Relaxed structures from a DFT study of these cases:
- an O vacancy with 2 N in place of 2 O beside it near the interface of amorphous Al2O3 on bixbyite In2O3(001)
- an O vacancy near the interface of amorphous Al2O3 on bixbyite In2O3(001)

They can include metastable forms and reference structures, such as a clean host or a free molecule. Learned potentials proposed many of the starting structures, and made any amorphous part.

A periodic cell (Al44In48N2O135, charge +1, net moment 1 μB), relaxed in r2SCAN:
229
Lattice="10.1571 0 0 0 10.1571 0 0 0 26.5713" pbc="T T T"
O 6.501 4.03 0.116
O 1.953 4.516 0.236
O 3.87 9.466 0.322
In 2.665 7.767 0.927
In 7.869 2.689 1.116
In 0.082 4.951 1.067
In 7.594 7.754 1.13
In 0.207 9.837 1.053
In 5.276 0.567 1.238
In 2.698 2.789 1.207
In 5.336 5.427 1.242
O 9.305 1.238 2.094
O 1.188 6.436 2.124
O 6.298 9.095 2.126
O 4.191 4.029 2.218
O 3.991 6.79 2.315
O 1.708 9.166 2.399
O 3.645 1.336 2.531
O 8.73 4.132 2.478
O 6.778 6.337 2.518
O 9.061 8.659 2.458
O 6.49 1.737 2.62
O 1.359 3.63 2.659
In 7.813 0.118 3.316
In 2.641 5.243 3.296
In 0.463 7.756 3.633
In 9.964 2.674 3.671
In 5.5 7.757 3.653
In 4.898 2.673 3.751
In 2.644 0.153 3.975
In 7.772 5.221 4.049
O 3.985 8.721 4.747
O 1.328 1.699 4.824
O 6.42 3.672 4.831
O 9.086 6.811 4.802
O 8.723 1.265 4.871
O 3.633 4.135 4.896
O 1.708 6.348 4.869
O 6.773 9.19 4.852
O 6.299 6.435 5.233
O 1.224 9.107 5.199
O 4.082 1.332 5.274
O 9.182 4.026 5.258
In 0.129 0.489 6.215
In 2.66 2.701 6.211
In 7.755 2.688 6.223
In 5.195 4.895 6.225
In 0.132 5.584 6.207
In 2.645 7.775 6.195
In 7.732 7.777 6.202
In 5.21 9.96 6.196
O 6.32 1.349 7.2
O 1.23 4.04 7.201
O 4.072 6.437 7.182
O 9.157 9.12 7.193
O 3.618 9.198 7.531
O 1.684 1.28 7.572
O 6.772 4.115 7.572
O 8.702 6.353 7.563
O 1.305 6.818 7.64
O 6.392 8.745 7.629
O 9.079 1.726 7.657
O 3.999 3.664 7.664
In 7.729 0.159 8.418
In 2.648 5.239 8.397
In 4.837 7.783 8.728
In 0.458 2.697 8.758
In 5.552 2.691 8.758
In 9.91 7.775 8.754
In 2.66 0.161 9.077
In 7.733 5.242 9.095
O 4.008 1.717 9.877
O 9.074 3.652 9.924
O 3.588 6.369 9.941
O 6.377 6.819 9.851
O 1.293 8.756 9.871
O 6.767 1.262 9.999
O 1.68 4.134 9.967
O 8.685 9.204 9.972
O 1.225 1.355 10.337
O 6.339 4.043 10.332
O 4.078 9.133 10.305
O 9.132 6.438 10.354
In 5.18 5.583 11.238
In 5.17 0.505 11.328
In 2.678 2.682 11.266
In 7.724 2.704 11.328
In 0.099 4.888 11.279
In 2.636 7.823 11.263
In 7.678 7.802 11.3
In 0.123 9.975 11.306
O 4.113 4.01 12.207
O 1.162 6.435 12.328
O 9.18 1.377 12.351
O 6.225 9.101 12.361
O 6.699 6.379 12.607
O 3.957 6.835 12.626
O 3.576 1.259 12.67
O 1.335 3.65 12.691
O 9.067 8.788 12.7
O 1.693 9.182 12.672
O 6.4 1.765 12.764
O 8.75 4.112 12.757
In 2.658 5.284 13.333
In 7.685 0.136 13.431
In 10.079 2.667 13.829
In 4.781 2.716 13.917
In 0.431 7.749 13.863
In 5.366 7.633 13.962
In 7.741 5.335 14.102
In 2.759 0.067 14.26
O 3.583 4.28 14.838
O 8.797 7.035 14.8
O 8.805 1.133 15.135
O 6.591 3.459 15.092
O 6.787 9.176 15.095
O 1.282 1.619 15.183
O 1.986 6.463 15.202
O 6.084 6.055 15.265
O 1.17 9.125 15.344
N 4.399 1.218 15.405
N 3.962 8.647 15.356
O 9.165 3.787 15.572
Al 7.897 2.514 15.838
Al 8.002 8.134 15.973
Al 5.255 9.834 15.969
Al 0.055 0.205 16.082
Al 6.009 4.672 16.337
Al 2.938 5.092 16.268
Al 2.475 7.817 16.316
O 1.4 4.177 16.565
Al 1.632 2.409 16.775
Al 9.889 4.793 16.901
O 9.205 9.094 16.866
O 4.559 4.043 17.083
O 7.075 7.628 17.342
O 7.367 2.076 17.442
O 7.469 4.767 17.422
O 9.564 6.447 17.364
O 0.603 1.143 17.532
O 3.215 6.372 17.464
O 5.733 9.915 17.617
O 1.572 8.44 17.84
Al 7.806 6.331 18.31
Al 9.954 8.059 18.263
O 2.42 2.787 18.386
O 9.69 3.868 18.467
Al 4.159 3.232 18.558
Al 7.936 3.326 18.641
Al 6.011 8.336 18.643
Al 6.61 0.89 18.677
O 4.266 8.17 19.007
Al 0.807 0.698 19.266
O 5.016 1.836 19.337
Al 3.701 6.4 19.293
O 6.301 6.599 19.331
Al 2.616 8.699 19.275
Al 1.058 3.547 19.431
O 4.181 4.627 19.624
O 8.903 7.09 19.582
O 6.981 9.53 19.635
O 9.88 9.475 19.561
O 2.499 0.251 19.68
O 6.772 4.01 19.731
O 7.793 1.792 19.841
O 2.197 7.222 20.138
O 0.355 2.115 20.208
O 1.796 4.743 20.389
Al 5.976 5.4 20.633
Al 3.971 0.993 20.737
Al 8.418 9.592 20.677
Al 6.436 2.653 20.912
O 4.437 6.411 21.131
Al 8.6 6.738 21.312
Al 3.64 4.206 21.372
Al 9.229 2.256 21.522
O 3.097 2.44 21.464
Al 1.68 6.152 21.565
O 5.574 1.24 21.686
O 3.751 9.526 21.75
O 5.393 3.991 21.788
O 7.335 5.653 21.778
O 9.148 0.506 21.948
O 7.928 8.313 21.861
O 10.092 6.106 22.016
O 7.734 2.948 22.093
Al 4.028 7.761 22.193
O 0.13 3.372 22.476
O 2.558 4.673 22.723
Al 1.818 2.856 22.789
O 2.407 7.361 22.77
O 1.471 0.975 22.913
Al 6.946 4.234 23.108
Al 2.931 0.029 23.169
Al 10.147 0.082 23.377
Al 5.745 1.196 23.447
Al 9.981 4.936 23.407
Al 6.949 8.288 23.386
O 5.228 7.752 23.509
O 0.112 8.579 23.926
O 6.907 10.028 23.97
O 4.112 0.947 24.085
O 6.172 2.735 24.153
O 8.451 4.661 24.177
O 6.138 5.396 24.179
O 0.867 5.892 24.546
O 7.961 7.367 24.461
Al 1.766 7.699 24.479
O 1.638 3.163 24.568
O 2.519 9.344 24.607
O 9.478 1.069 24.741
Al 4.844 6.36 24.893
Al 2.35 4.88 25.12
O 4.132 4.588 25.342
Al 7.506 5.779 25.281
Al 7.926 0.361 25.371
O 3.138 6.806 25.392
Al 9.47 7.772 25.392
Al 0.464 2.255 25.551
Al 5.285 3.263 25.578
Al 3.235 0.467 25.722
O 6.028 6.742 26.295
O 0.894 8.091 26.302
O 8.624 9.157 26.297
O 4.226 1.999 26.418
O 1.594 1.167 26.491
O 6.938 1.176 26.512
O 9.589 3.21 26.556
O 8.807 6.338 26.553

A periodic cell (Al44In48N2O135), relaxed in r2SCAN:
229
Lattice="10.1571 0 0 0 10.1571 0 0 0 26.5713" pbc="T T T"
O 6.497 3.998 0.157
O 1.994 4.504 0.285
O 3.892 9.453 0.353
In 2.68 7.764 0.936
In 7.898 2.681 1.123
In 0.103 4.94 1.089
In 7.614 7.752 1.132
In 0.224 9.831 1.063
In 2.712 2.768 1.239
In 5.296 0.573 1.251
In 5.359 5.427 1.263
O 9.326 1.241 2.102
O 1.192 6.438 2.141
O 6.315 9.096 2.12
O 4.194 4.037 2.227
O 4.004 6.794 2.324
O 1.72 9.172 2.413
O 3.657 1.335 2.545
O 8.732 4.145 2.48
O 6.788 6.356 2.521
O 9.068 8.668 2.465
O 6.497 1.746 2.63
O 1.361 3.635 2.673
In 7.822 0.133 3.322
In 2.638 5.261 3.311
In 0.467 7.775 3.645
In 9.952 2.703 3.688
In 5.489 7.792 3.655
In 4.902 2.692 3.764
In 2.624 0.183 3.991
In 7.77 5.256 4.055
O 1.314 1.735 4.829
O 6.407 3.728 4.813
O 9.068 6.854 4.804
O 3.966 8.754 4.751
O 6.75 9.232 4.841
O 8.705 1.312 4.866
O 3.625 4.171 4.896
O 1.699 6.385 4.883
O 6.278 6.482 5.224
O 1.198 9.149 5.204
O 4.045 1.377 5.273
O 9.175 4.075 5.261
In 0.105 0.541 6.225
In 2.632 2.757 6.219
In 7.728 2.753 6.223
In 5.166 4.961 6.227
In 0.101 5.648 6.23
In 2.614 7.829 6.217
In 7.702 7.831 6.202
In 5.174 10.008 6.193
O 6.275 1.423 7.143
O 1.211 4.111 7.199
O 4.043 6.504 7.198
O 9.119 9.178 7.176
O 6.739 4.196 7.544
O 3.566 9.277 7.538
O 1.644 1.354 7.57
O 9.05 1.787 7.637
O 8.661 6.428 7.562
O 6.341 8.803 7.607
O 3.953 3.742 7.653
O 1.262 6.889 7.655
In 7.677 0.229 8.379
In 2.61 5.315 8.425
In 0.407 2.795 8.748
In 5.497 2.772 8.737
In 4.779 7.878 8.748
In 9.854 7.853 8.782
In 2.589 0.247 9.1
In 7.659 5.362 9.098
O 9.022 3.792 9.828
O 6.707 1.359 9.892
O 3.921 1.831 9.877
O 6.318 6.948 9.869
O 1.217 8.858 9.882
O 8.602 9.287 9.938
O 1.608 4.244 9.988
O 3.533 6.468 9.963
O 1.144 1.46 10.323
O 6.237 4.169 10.268
O 4.004 9.229 10.317
O 9.073 6.555 10.377
In 7.702 2.829 11.229
In 5.13 0.626 11.28
In 2.568 2.79 11.29
In 0.007 4.984 11.327
In 5.133 5.69 11.268
In 2.551 7.913 11.28
In 10.114 10.135 11.295
In 7.583 7.935 11.352
O 4.003 4.149 12.236
O 9.056 1.526 12.302
O 1.111 6.53 12.397
O 6.122 9.263 12.396
O 6.296 1.994 12.514
O 8.622 4.231 12.63
O 6.636 6.451 12.625
O 1.566 9.315 12.622
O 3.53 1.41 12.666
O 3.851 6.934 12.677
O 8.891 8.981 12.675
O 1.245 3.742 12.75
In 2.594 5.343 13.408
In 7.415 0.438 13.641
In 0.203 7.932 13.715
In 4.806 2.852 13.795
In 9.893 2.751 13.902
In 5.333 7.737 13.923
In 2.658 0.221 14.136
In 7.683 5.314 14.197
O 8.794 7.061 14.752
O 8.989 1.089 15.001
N 5.539 1.251 15.037
O 3.666 4.455 14.996
O 1.643 1.857 15.108
O 6.385 3.817 15.086
O 6.754 9.014 15.091
O 9.258 4.213 15.284
O 6.04 6.323 15.313
N 3.788 8.951 15.319
O 0.998 9.237 15.277
O 2.002 6.604 15.415
Al 5.309 9.844 15.871
Al 7.931 8.009 15.958
Al 9.978 0.174 16.117
Al 2.245 8.216 16.093
Al 6.242 2.415 16.184
Al 2.789 5.279 16.278
Al 5.575 4.99 16.402
Al 1.617 2.432 16.749
O 1.408 4.249 16.685
Al 9.866 4.848 16.77
O 9.097 9.026 16.901
O 5.005 3.319 17.134
O 7.265 4.821 17.386
O 4.046 5.73 17.425
O 9.462 6.438 17.359
O 7.047 7.581 17.388
O 0.62 1.081 17.453
O 7.282 1.958 17.555
O 5.675 9.893 17.571
O 1.554 8.277 17.801
O 9.595 3.774 18.25
Al 7.755 6.279 18.314
Al 9.855 8.015 18.27
O 2.411 2.687 18.355
Al 7.843 3.429 18.36
Al 5.96 8.319 18.535
Al 4.153 3.028 18.609
Al 6.569 0.757 18.752
O 4.265 8.029 18.818
Al 0.822 0.614 19.214
Al 2.64 8.52 19.214
Al 0.938 3.502 19.279
Al 4.147 6.242 19.289
O 6.172 6.384 19.296
O 5.003 1.648 19.43
O 9.832 9.433 19.524
O 8.842 7.012 19.591
O 6.867 9.338 19.636
O 2.491 0.079 19.666
O 4.189 4.4 19.711
O 6.938 3.793 19.793
O 7.775 1.351 20.076
O 0.332 2.055 20.126
O 2.447 7.065 20.144
O 1.481 4.758 20.205
Al 6.157 5.241 20.704
Al 8.322 9.731 20.655
Al 4.016 0.851 20.783
Al 6.578 2.453 20.987
O 4.63 6.271 21.188
Al 8.667 6.767 21.342
Al 3.847 4.029 21.447
Al 9.33 2.179 21.544
O 3.179 2.32 21.513
Al 1.72 6.01 21.452
O 5.609 1.133 21.782
O 7.478 5.585 21.806
O 3.795 9.427 21.772
O 5.563 3.864 21.85
O 7.932 8.336 21.856
O 9.274 0.441 21.989
O 10.156 6.125 22.049
O 7.839 2.832 22.172
Al 4.071 7.633 22.165
O 0.194 3.325 22.488
O 2.589 4.59 22.531
Al 1.874 2.809 22.778
O 2.465 7.242 22.757
O 1.549 0.932 22.973
Al 7.05 4.136 23.164
Al 2.997 10.109 23.196
Al 0.066 0.028 23.409
Al 10.041 4.913 23.389
Al 6.982 8.262 23.384
Al 5.783 1.133 23.523
O 5.263 7.691 23.518
O 0.175 8.52 23.948
O 6.944 9.979 24.023
O 4.15 0.883 24.139
O 6.232 2.673 24.213
O 8.533 4.621 24.212
O 6.208 5.333 24.19
Al 1.819 7.619 24.44
O 8.011 7.343 24.456
O 1.702 3.166 24.567
O 0.939 5.84 24.551
O 2.564 9.268 24.626
O 9.534 1.031 24.767
Al 4.894 6.319 24.877
Al 2.384 4.865 25.192
O 4.157 4.546 25.277
Al 7.565 5.768 25.276
Al 7.974 0.343 25.392
O 3.181 6.759 25.421
Al 9.514 7.756 25.409
Al 0.51 2.249 25.541
Al 5.307 3.238 25.599
Al 3.25 0.429 25.74
O 6.065 6.708 26.29
O 0.914 8.072 26.342
O 8.655 9.131 26.307
O 4.246 1.986 26.439
O 6.985 1.149 26.539
O 1.627 1.153 26.49
O 9.637 3.194 26.566
O 8.841 6.322 26.562

A periodic cell (Al44In48N2O135, charge +4), relaxed in HSE06:
229
Lattice="10.1571 0 0 0 10.1571 0 0 0 26.5713" pbc="T T T"
O 8.85 6.458 0.023
O 6.551 4.148 0.096
O 3.909 9.575 0.323
O 2.011 4.58 0.35
In 2.726 7.872 0.974
In 7.92 2.776 1.103
In 0.117 5.023 1.125
In 0.254 9.927 1.088
In 5.341 0.635 1.217
In 7.65 7.826 1.181
In 2.754 2.828 1.267
In 5.389 5.49 1.277
O 9.335 1.306 2.078
O 1.24 6.492 2.141
O 6.332 9.149 2.13
O 4.257 4.078 2.241
O 4.035 6.834 2.323
O 1.745 9.218 2.406
O 3.705 1.36 2.538
O 8.78 4.168 2.482
O 6.835 6.38 2.535
O 9.111 8.725 2.489
O 6.546 1.778 2.598
O 1.41 3.655 2.71
In 7.834 0.152 3.302
In 2.696 5.264 3.289
In 0.49 7.767 3.633
In 5.555 7.768 3.649
In 4.945 2.671 3.739
In 10.017 2.67 3.665
In 2.716 0.139 3.966
In 7.802 5.202 4.045
O 4.03 8.691 4.747
O 8.779 1.23 4.848
O 1.369 1.645 4.806
O 6.471 3.639 4.823
O 9.137 6.766 4.781
O 6.824 9.162 4.848
O 3.675 4.097 4.898
O 1.746 6.311 4.861
O 9.207 3.978 5.247
O 6.332 6.394 5.226
O 1.29 9.057 5.19
O 4.141 1.29 5.26
In 0.171 0.415 6.154
In 2.709 2.633 6.161
In 7.793 2.616 6.179
In 5.24 4.831 6.189
In 0.183 5.514 6.152
In 2.693 7.705 6.159
In 7.775 7.709 6.154
In 5.252 9.9 6.167
O 6.372 1.259 7.169
O 1.266 3.946 7.16
O 4.104 6.34 7.153
O 9.219 9.024 7.161
O 1.741 1.177 7.547
O 6.782 4.004 7.546
O 8.739 6.259 7.519
O 3.682 9.092 7.517
O 9.12 1.61 7.595
O 1.359 6.711 7.613
O 6.445 8.652 7.612
O 4.029 3.555 7.654
In 7.804 0.035 8.33
In 2.677 5.112 8.322
In 4.901 7.651 8.647
In 0.511 2.562 8.654
In 5.567 2.566 8.692
In 9.95 7.653 8.671
In 2.676 0.008 9.018
In 7.785 5.093 9.006
O 9.118 3.479 9.804
O 6.419 6.655 9.805
O 1.33 8.603 9.831
O 6.822 1.092 9.894
O 4.046 1.539 9.895
O 1.722 3.953 9.931
O 3.636 6.186 9.875
O 8.744 9.064 9.964
O 1.218 1.165 10.316
O 6.386 3.861 10.312
O 9.184 6.259 10.272
O 4.099 8.94 10.274
In 5.275 0.269 11.148
In 5.224 5.423 11.118
In 2.642 7.583 11.128
In 2.625 2.46 11.202
In 7.826 2.462 11.165
In 0.14 4.697 11.156
In 7.778 7.584 11.193
In 0.168 9.761 11.287
O 4.074 3.856 12.092
O 6.373 8.922 12.222
O 1.163 6.216 12.251
O 9.241 1.103 12.456
O 8.822 3.841 12.521
O 4.011 6.641 12.538
O 6.465 1.506 12.578
O 6.742 6.179 12.588
O 1.696 8.868 12.628
O 1.403 3.428 12.722
O 9.124 8.464 12.717
O 3.602 1.021 12.77
In 2.664 5.127 13.185
In 4.861 2.489 13.419
In 7.763 10.006 13.387
In 5.473 7.628 13.743
In 10.078 2.514 13.822
In 0.44 7.51 13.85
In 7.764 4.937 13.868
In 3.186 9.369 13.987
O 6.149 3.329 14.809
O 3.653 4.46 14.833
O 8.996 6.262 14.999
O 7.18 8.412 15.003
O 1.94 6.498 15.104
O 7.779 0.793 15.262
O 8.762 3.533 15.264
O 6.083 5.979 15.274
O 0.686 1.582 15.536
O 1.344 8.97 15.467
Al 7.449 2.437 15.697
Al 5.189 4.527 15.716
N 4.114 1.274 15.976
Al 7.489 6.867 15.971
O 1.026 4.28 16.138
Al 2.614 5.085 16.187
Al 7.508 9.52 16.417
Al 0.509 0.031 16.526
Al 9.646 5.243 16.541
Al 1.609 7.527 16.638
N 3.411 0.911 16.724
Al 0.783 2.707 16.998
O 9.183 9.312 17.008
O 4.25 4.153 17.111
O 7.937 5.457 17.174
O 0.074 6.813 17.249
O 6.949 2.644 17.332
O 6.253 0.034 17.415
O 2.714 6.33 17.489
O 7.112 7.822 17.456
O 0.518 1.185 17.881
O 1.43 8.775 18.024
O 9.636 3.795 18.074
O 2.051 3.179 18.308
Al 7.818 3.723 18.449
Al 9.819 8.255 18.441
Al 6.438 1.297 18.632
Al 3.815 3.35 18.595
Al 7.473 6.486 18.674
Al 5.971 8.767 18.741
O 4.274 8.941 18.733
Al 2.666 6.019 19.217
O 4.766 1.97 19.261
Al 2.708 8.96 19.328
Al 0.748 3.78 19.398
O 6.984 4.924 19.398
Al 0.698 0.831 19.583
O 8.899 7.143 19.574
O 7.486 2.368 19.651
O 3.807 4.73 19.684
O 6.209 7.242 19.688
O 6.909 9.996 19.745
O 9.746 9.599 19.781
O 2.377 0.446 19.947
O 1.251 5.287 20.011
O 2.371 7.448 20.232
O 0.199 2.385 20.32
Al 3.956 1.143 20.805
Al 6.029 5.806 20.774
Al 8.292 9.796 20.83
Al 6.506 2.729 21.067
Al 8.651 6.928 21.383
Al 3.859 4.466 21.497
O 4.481 6.326 21.53
O 3.217 2.655 21.584
O 5.589 4.134 21.562
O 5.605 1.372 21.721
Al 1.662 6.388 21.686
Al 9.361 2.451 21.813
O 3.817 9.637 21.805
O 7.419 5.831 21.873
O 7.896 8.464 21.915
O 9.13 0.7 22.044
O 7.826 3.133 22.118
O 10.105 6.328 22.142
Al 4.058 7.861 22.285
O 2.426 4.867 22.424
O 0.206 3.578 22.653
Al 1.91 3.044 22.827
O 1.491 1.125 22.891
O 2.413 7.555 22.857
Al 2.945 0.145 23.197
Al 7.058 4.417 23.17
Al 0.05 0.198 23.446
Al 5.755 1.303 23.505
Al 10.031 5.14 23.525
Al 6.956 8.422 23.482
O 5.24 7.922 23.621
O 6.955 0.017 24.001
O 0.117 8.697 23.974
O 4.133 1.053 24.113
O 6.161 2.901 24.093
O 6.174 5.542 24.191
O 8.498 4.813 24.251
O 7.982 7.498 24.525
O 1.79 3.321 24.604
O 0.972 6.008 24.62
Al 1.792 7.853 24.586
O 2.484 9.52 24.649
O 9.55 1.216 24.773
Al 4.888 6.502 24.945
O 4.167 4.727 25.311
Al 2.401 5.033 25.299
Al 7.997 0.491 25.399
Al 7.515 5.907 25.359
O 3.181 6.941 25.486
Al 9.482 7.914 25.455
Al 0.566 2.407 25.576
Al 5.315 3.388 25.577
Al 3.269 0.6 25.756
O 6.068 6.827 26.343
O 0.929 8.203 26.335
O 8.664 9.297 26.349
O 4.278 2.119 26.429
O 1.65 1.301 26.529
O 6.964 1.323 26.477
O 9.647 3.34 26.553

A periodic cell (Al44In48N2O135, charge +3, net moment 1 μB), relaxed in HSE06:
229
Lattice="10.1571 0 0 0 10.1571 0 0 0 26.5713" pbc="T T T"
O 8.844 6.446 0.02
O 6.532 4.123 0.112
O 2.003 4.569 0.344
O 3.902 9.564 0.336
In 2.719 7.857 0.976
In 7.91 2.762 1.112
In 0.111 5.011 1.126
In 0.248 9.913 1.092
In 5.334 0.626 1.227
In 7.644 7.814 1.181
In 2.747 2.821 1.268
In 5.384 5.48 1.28
O 9.33 1.293 2.085
O 1.233 6.481 2.145
O 6.329 9.137 2.134
O 4.248 4.07 2.245
O 4.03 6.824 2.327
O 1.74 9.207 2.409
O 3.698 1.353 2.545
O 8.773 4.159 2.487
O 6.831 6.37 2.539
O 9.106 8.712 2.493
O 6.539 1.766 2.61
O 1.402 3.648 2.708
In 7.831 0.141 3.313
In 2.69 5.255 3.299
In 0.487 7.758 3.642
In 4.938 2.665 3.75
In 10.013 2.661 3.673
In 5.553 7.759 3.658
In 2.71 0.131 3.976
In 7.8 5.196 4.055
O 4.026 8.685 4.748
O 1.367 1.642 4.812
O 6.468 3.633 4.828
O 9.133 6.76 4.79
O 8.777 1.225 4.854
O 3.67 4.091 4.9
O 1.74 6.306 4.868
O 6.821 9.152 4.853
O 6.331 6.388 5.231
O 1.285 9.053 5.194
O 4.137 1.283 5.268
O 9.208 3.973 5.252
In 0.169 0.412 6.17
In 2.704 2.628 6.178
In 7.794 2.612 6.193
In 5.237 4.827 6.202
In 0.179 5.509 6.173
In 2.691 7.7 6.171
In 7.774 7.704 6.173
In 5.25 9.893 6.181
O 6.377 1.254 7.17
O 1.264 3.942 7.175
O 4.102 6.339 7.157
O 9.217 9.019 7.169
O 1.735 1.17 7.55
O 6.789 4.003 7.548
O 8.739 6.255 7.529
O 3.677 9.087 7.514
O 9.12 1.608 7.607
O 4.035 3.562 7.646
O 1.356 6.71 7.621
O 6.441 8.649 7.618
In 2.678 5.11 8.344
In 7.802 0.032 8.354
In 0.512 2.552 8.684
In 5.569 2.562 8.697
In 4.898 7.644 8.668
In 9.954 7.653 8.698
In 2.678 0.002 9.029
In 7.785 5.091 9.027
O 4.043 1.54 9.837
O 9.118 3.48 9.824
O 6.423 6.648 9.808
O 6.814 1.095 9.908
O 1.732 3.944 9.943
O 3.638 6.183 9.887
O 1.338 8.597 9.856
O 8.754 9.063 9.965
O 1.224 1.163 10.321
O 6.383 3.861 10.307
O 9.19 6.259 10.282
O 4.106 8.934 10.263
In 5.226 5.409 11.146
In 5.251 0.284 11.172
In 2.661 2.446 11.213
In 7.807 2.465 11.191
In 0.152 4.7 11.173
In 2.659 7.599 11.172
In 7.775 7.593 11.21
In 0.183 9.762 11.321
O 4.101 3.819 12.149
O 6.38 8.934 12.217
O 1.177 6.214 12.265
O 9.223 1.12 12.435
O 8.81 3.861 12.535
O 4.018 6.622 12.534
O 3.648 0.964 12.606
O 6.462 1.523 12.618
O 6.742 6.194 12.574
O 1.41 3.427 12.726
O 9.136 8.485 12.716
O 1.715 8.88 12.68
In 2.681 5.114 13.2
In 7.757 10.025 13.401
In 4.837 2.43 13.535
In 10.041 2.55 13.801
In 5.446 7.659 13.756
In 7.75 4.971 13.884
In 0.439 7.504 13.872
In 3.219 9.435 14.06
O 6.233 3.419 14.826
O 3.701 4.536 14.863
O 9.005 6.288 14.974
O 7.214 8.47 14.999
O 1.921 6.478 15.131
O 7.801 0.85 15.278
N 3.776 1.359 15.344
O 8.817 3.613 15.319
O 6.085 6.072 15.252
O 0.633 1.512 15.41
O 1.314 8.934 15.504
Al 7.502 2.501 15.734
Al 5.242 4.6 15.729
Al 7.53 6.911 15.959
N 3.046 1.832 16.091
O 1.11 4.192 16.195
Al 2.636 5.115 16.191
Al 0.428 0.031 16.429
Al 7.484 9.563 16.417
Al 9.62 5.112 16.601
Al 1.573 7.496 16.671
Al 1.311 2.519 16.83
O 9.158 9.331 17.023
O 4.353 4.208 17.149
O 7.873 5.489 17.134
O 0.034 6.769 17.241
O 6.212 0.055 17.404
O 6.992 2.635 17.373
O 2.714 6.321 17.515
O 7.102 7.853 17.455
O 0.69 1.154 17.786
O 1.417 8.68 18.096
O 9.57 3.962 18.174
O 2.138 3.172 18.362
Al 9.804 8.234 18.432
Al 7.827 3.711 18.518
Al 6.443 1.295 18.631
Al 3.899 3.382 18.608
Al 7.444 6.478 18.648
Al 5.96 8.767 18.724
O 4.268 8.948 18.758
Al 2.701 6.006 19.239
O 4.8 1.982 19.295
Al 0.749 3.786 19.33
Al 2.704 8.931 19.347
O 6.95 4.92 19.404
Al 0.726 0.827 19.512
O 8.872 7.145 19.571
O 7.5 2.342 19.693
O 3.872 4.746 19.72
O 6.183 7.232 19.676
O 9.738 9.627 19.74
O 6.909 9.986 19.73
O 2.382 0.427 19.959
O 1.302 5.255 20.034
O 0.204 2.37 20.256
O 2.425 7.422 20.281
Al 3.952 1.127 20.803
Al 6.015 5.796 20.765
Al 8.298 9.795 20.806
Al 6.495 2.701 21.087
Al 8.643 6.919 21.369
Al 3.869 4.453 21.53
O 3.225 2.64 21.604
O 5.6 4.114 21.606
O 4.497 6.303 21.582
O 5.6 1.342 21.739
Al 9.357 2.447 21.744
Al 1.666 6.357 21.684
O 3.811 9.624 21.823
O 7.408 5.832 21.872
O 7.903 8.465 21.908
O 9.129 0.7 22.028
O 7.828 3.118 22.125
O 10.101 6.315 22.13
Al 4.044 7.848 22.287
O 2.432 4.85 22.458
O 0.202 3.562 22.615
Al 1.9 3.028 22.821
O 1.488 1.115 22.907
O 2.405 7.532 22.871
Al 2.94 0.136 23.206
Al 7.048 4.407 23.154
Al 0.032 0.2 23.433
Al 5.749 1.285 23.517
Al 10.027 5.119 23.506
Al 6.953 8.411 23.468
O 5.237 7.914 23.628
O 6.951 0.001 24.009
O 0.111 8.7 23.976
O 4.128 1.041 24.13
O 6.16 2.88 24.108
O 8.495 4.803 24.241
O 6.171 5.523 24.199
O 7.979 7.49 24.519
O 1.759 3.313 24.601
O 0.954 5.997 24.619
Al 1.786 7.841 24.585
O 2.487 9.502 24.659
O 9.538 1.202 24.778
Al 4.883 6.491 24.939
O 4.153 4.711 25.3
Al 2.386 5.019 25.287
Al 7.517 5.901 25.345
Al 7.99 0.475 25.404
Al 9.48 7.904 25.449
O 3.174 6.926 25.492
Al 0.55 2.392 25.577
Al 5.305 3.377 25.578
Al 3.262 0.586 25.763
O 6.064 6.813 26.343
O 0.922 8.19 26.338
O 4.27 2.108 26.438
O 8.659 9.28 26.353
O 1.641 1.29 26.532
O 6.962 1.299 26.492
O 9.636 3.324 26.561
